Relaxed crystal structures

Ba3TeO4Cl2 (Amm2), relaxed in r2SCAN:
{"group": "Amm2", "cell": {"a": 5.845, "b": 5.847, "c": 13.544}, "sites": [["Ba", "2a", 0, 0, 0], ["Ba", "2a", 0, 0, 0.2926], ["Ba", "2b", 0.5, 0, 0.5082], ["Te", "2b", 0.5, 0, 0.8359], ["Cl", "2a", 0, 0, 0.6211], ["Cl", "2b", 0.5, 0, 0.133], ["O", "8f", 0.2764, 0.2244, 0.8888]]}

KAgO2 (Cmcm), relaxed in LDA:
{"group": "Cmcm", "cell": {"a": 3.977, "b": 11.837, "c": 5.838}, "sites": [["K", "4c", 0, 0.7108, 0.25], ["Ag", "4c", 0, -0.0033, 0.25], ["O", "8f", 0, 0.1119, 0.0067]]}

BaAg2O4 (Fmmm), relaxed in r2SCAN:
{"group": "Fmmm", "cell": {"a": 6.873, "b": 5.831, "c": 12.066}, "sites": [["Ba", "4a", 0, 0, 0], ["Ag", "8d", 0.25, 0, 0.25], ["O", "16j", 0.25, 0.25, 0.1369]]}

AgAsTeO6 (P312), relaxed in r2SCAN:
{"group": "P312", "cell": {"a": 5.022, "c": 5.308}, "sites": [["Ag", "1a", 0, 0, 0], ["As", "1d", "1/3", "2/3", 0.5], ["Te", "1f", "2/3", "1/3", 0.5], ["O", "6l", 0.3714, -0.0133, 0.3009]]}

AgAsTeO6 (Imma), relaxed in r2SCAN:
{"group": "Imma", "cell": {"a": 7.036, "b": 6.895, "c": 9.797}, "sites": [["As", "4a", 0, 0, 0], ["Te", "4c", 0.25, 0.25, 0.25], ["Ag", "4d", 0.25, 0.25, 0.75], ["O", "4e", 0, 0.25, 0.9366], ["O", "4e", 0, 0.25, 0.3298], ["O", "16j", 0.1897, 0.0451, 0.1244]]}

AgAsTeO6 (R3), relaxed in r2SCAN:
{"group": "R3", "cell": {"a": 5.021, "c": 17.052}, "sites": [["Ag", "3a", 0, 0, 0.349], ["As", "3a", 0, 0, 0.1632], ["Te", "3a", 0, 0, 0.8336], ["O", "9b", 0.3158, 0.037, 0.2269], ["O", "9b", 0.3225, 0.2794, 0.1021]]}
